Relaxed point defects in Mo2SeS3 (Pnma)

Each is one defect in a periodic cell, named by the atoms that it adds and removes. Nearby atoms may have rearranged, and its site needn't be the most stable one. Unless it was free, the lattice is the bulk crystal's, which may come from another functional.

One interstitial H atom (HMo24S36Se12, charge +1), relaxed in HSE06:
73
Lattice="0 -9.6169 0 -11.0905 0 0 0 0 -12.6583" pbc="T T T"
Se -3.213 -8.812 -11.205
Se -3.215 -5.605 -11.203
Se -3.215 -2.402 -11.203
S -8.763 -8.812 -10.957
S -6.018 -7.207 -11.02
S -0.408 -7.209 -11.011
S -8.761 -5.606 -10.956
S -6.015 -4.003 -11.02
S -0.408 -4.003 -11.01
S -8.761 -2.401 -10.956
S -6.018 -0.8 -11.02
S -0.408 -0.799 -11.01
Mo -10.627 -8.811 -9.465
Mo -5.079 -8.811 -9.518
Mo -7.823 -7.209 -9.457
Mo -2.274 -7.207 -9.521
Mo -10.625 -5.605 -9.465
Mo -5.078 -5.604 -9.511
Mo -7.819 -4.003 -9.457
Mo -2.274 -4.003 -9.519
Mo -10.625 -2.401 -9.465
Mo -5.078 -2.402 -9.511
Mo -7.823 -0.796 -9.457
Mo -2.274 -0.799 -9.52
S -3.215 -8.812 -8.025
S -5.955 -7.21 -7.97
S -0.472 -7.207 -7.957
S -3.214 -5.605 -8.021
S -5.953 -4.004 -7.967
S -0.471 -4.003 -7.956
S -3.214 -2.401 -8.02
S -5.954 -0.796 -7.97
S -0.472 -0.798 -7.957
Se -8.765 -8.811 -7.775
Se -8.762 -5.605 -7.775
Se -8.762 -2.401 -7.774
H -5.211 -8.857 -5.958
Se -2.327 -7.2 -4.895
Se -2.351 -4.01 -4.881
Se -2.326 -0.821 -4.894
S -10.631 -8.818 -4.697
S -10.639 -5.604 -4.698
S -5.158 -5.594 -4.696
S -10.638 -2.414 -4.698
S -5.159 -2.424 -4.694
S -5.161 -8.821 -4.594
S -7.918 -7.203 -4.639
S -7.901 -4.009 -4.63
S -7.917 -0.815 -4.637
Mo -3.237 -8.819 -3.213
Mo -6.059 -7.169 -3.15
Mo -0.482 -7.208 -3.192
Mo -3.294 -5.618 -3.2
Mo -0.487 -4.009 -3.187
Mo -3.295 -2.401 -3.199
Mo -0.482 -0.811 -3.192
Mo -8.831 -8.818 -3.131
Mo -8.844 -5.611 -3.131
Mo -6.027 -4.01 -3.143
Mo -8.844 -2.408 -3.13
Mo -6.058 -0.85 -3.146
S -5.092 -8.816 -1.684
S -2.34 -7.215 -1.698
S -2.356 -4.01 -1.701
S -2.339 -0.804 -1.697
S -10.702 -8.817 -1.646
S -10.707 -5.609 -1.639
S -5.096 -5.606 -1.629
S -10.707 -2.408 -1.638
S -5.096 -2.414 -1.628
Se -7.901 -7.208 -1.442
Se -7.896 -4.009 -1.446
Se -7.902 -0.809 -1.44

One interstitial H atom (HMo24S36Se12, atomic moments summing to 0.8 μB), loosely relaxed in HSE06:
73
Lattice="0 -9.6169 0 -11.0905 0 0 0 0 -12.6583" pbc="T T T"
Se -3.188 -8.819 -11.197
Se -3.187 -5.613 -11.197
Se -3.188 -2.408 -11.196
S -5.991 -7.216 -11.014
S -0.379 -7.216 -11.001
S -5.991 -4.01 -11.013
S -0.381 -4.013 -10.996
S -5.991 -0.805 -11.013
S -0.381 -0.803 -10.997
S -8.734 -8.819 -10.948
S -8.734 -5.613 -10.948
S -8.735 -2.407 -10.947
Mo -10.597 -8.817 -9.455
Mo -5.053 -8.818 -9.506
Mo -2.247 -7.215 -9.513
Mo -10.597 -5.615 -9.455
Mo -5.053 -5.613 -9.506
Mo -2.249 -4.01 -9.511
Mo -10.597 -2.407 -9.453
Mo -5.054 -2.407 -9.505
Mo -2.25 -0.804 -9.511
Mo -7.793 -7.215 -9.45
Mo -7.793 -4.01 -9.448
Mo -7.794 -0.804 -9.448
S -3.19 -8.818 -8.013
S -5.926 -7.216 -7.961
S -3.19 -5.614 -8.013
S -5.926 -4.011 -7.96
S -3.191 -2.407 -8.012
S -5.926 -0.805 -7.96
S -0.445 -7.216 -7.946
S -0.445 -4.011 -7.947
S -0.445 -0.804 -7.947
Se -8.732 -8.817 -7.763
Se -8.732 -5.613 -7.763
Se -8.733 -2.407 -7.762
Se -2.313 -7.21 -4.872
Se -2.312 -4.006 -4.869
Se -2.312 -0.797 -4.868
S -10.612 -8.815 -4.671
S -5.121 -8.806 -4.687
S -10.612 -5.607 -4.671
S -5.122 -5.614 -4.687
S -5.125 -2.402 -4.686
S -7.868 -7.211 -4.623
S -7.849 -4.029 -4.649
S -10.607 -2.401 -4.647
S -7.849 -0.776 -4.649
Mo -3.264 -8.807 -3.19
Mo -0.459 -7.211 -3.168
Mo -3.264 -5.612 -3.19
Mo -0.472 -4.013 -3.152
Mo -8.747 -2.403 -3.186
Mo -3.265 -2.401 -3.193
Mo -0.473 -0.79 -3.152
Mo -8.805 -8.81 -3.118
Mo -6 -7.21 -3.137
Mo -8.805 -5.612 -3.118
Mo -5.994 -4.013 -3.144
Mo -5.993 -0.791 -3.144
S -2.328 -7.209 -1.683
S -2.344 -4.011 -1.686
S -2.346 -0.79 -1.686
S -10.666 -8.803 -1.623
S -5.067 -8.81 -1.628
S -10.665 -5.616 -1.624
S -5.067 -5.609 -1.628
S -5.068 -2.401 -1.635
Se -7.859 -3.999 -1.454
S -10.793 -2.401 -1.521
Se -7.859 -0.806 -1.454
Se -7.859 -7.211 -1.437
H -0.654 -2.399 -0.535

One interstitial H atom (HMo24S36Se12, charge -1), loosely relaxed in HSE06:
73
Lattice="0 -9.6169 0 -11.0905 0 0 0 0 -12.6583" pbc="T T T"
Se -3.183 -8.822 -11.201
Se -3.183 -5.616 -11.202
Se -3.176 -2.411 -11.206
S -8.73 -8.823 -10.95
S -5.988 -7.22 -11.017
S -0.374 -7.219 -11.003
S -8.73 -5.615 -10.951
S -5.987 -4.012 -11.018
S -0.375 -4.016 -11.002
S -5.987 -0.807 -11.017
S -0.376 -0.806 -11.004
S -8.729 -2.409 -10.949
Mo -10.593 -8.82 -9.456
Mo -5.048 -8.821 -9.509
Mo -7.789 -7.218 -9.451
Mo -2.242 -7.218 -9.516
Mo -10.592 -5.616 -9.456
Mo -5.049 -5.615 -9.511
Mo -7.789 -4.012 -9.45
Mo -2.243 -4.012 -9.517
Mo -10.593 -2.41 -9.458
Mo -5.046 -2.41 -9.509
Mo -2.243 -0.808 -9.517
Mo -7.789 -0.807 -9.449
S -3.185 -8.821 -8.016
S -5.92 -7.217 -7.964
S -3.186 -5.615 -8.017
S -5.92 -4.012 -7.964
S -3.184 -2.41 -8.016
S -5.92 -0.808 -7.963
S -0.441 -7.219 -7.948
S -0.442 -4.012 -7.949
S -0.442 -0.808 -7.95
Se -8.728 -8.819 -7.762
Se -8.727 -5.614 -7.763
Se -8.73 -2.41 -7.762
Se -2.304 -7.208 -4.863
Se -2.296 -3.998 -4.849
Se -2.296 -0.799 -4.847
S -10.607 -8.819 -4.656
S -5.113 -8.805 -4.686
S -10.607 -5.598 -4.658
S -5.115 -5.611 -4.689
S -7.841 -4.028 -4.661
S -10.619 -2.399 -4.657
S -5.117 -2.398 -4.685
S -7.838 -0.77 -4.66
S -7.859 -7.209 -4.628
Mo -3.262 -8.801 -3.185
Mo -0.457 -7.207 -3.159
Mo -3.264 -5.612 -3.187
Mo -8.761 -2.399 -3.232
Mo -3.266 -2.399 -3.182
Mo -8.785 -8.814 -3.125
Mo -5.994 -7.208 -3.139
Mo -8.786 -5.605 -3.126
Mo -5.991 -4.009 -3.148
Mo -0.459 -3.981 -3.123
Mo -5.991 -0.79 -3.147
Mo -0.46 -0.818 -3.122
S -2.325 -7.205 -1.677
S -2.346 -4.006 -1.675
S -2.348 -0.789 -1.676
S -10.65 -8.801 -1.619
S -5.07 -8.809 -1.625
S -10.647 -5.611 -1.621
S -5.071 -5.605 -1.625
S -5.075 -2.399 -1.634
Se -7.876 -3.971 -1.468
Se -7.878 -0.829 -1.465
Se -7.852 -7.208 -1.446
S -10.858 -2.399 -1.416
H -0.912 -2.401 -0.581
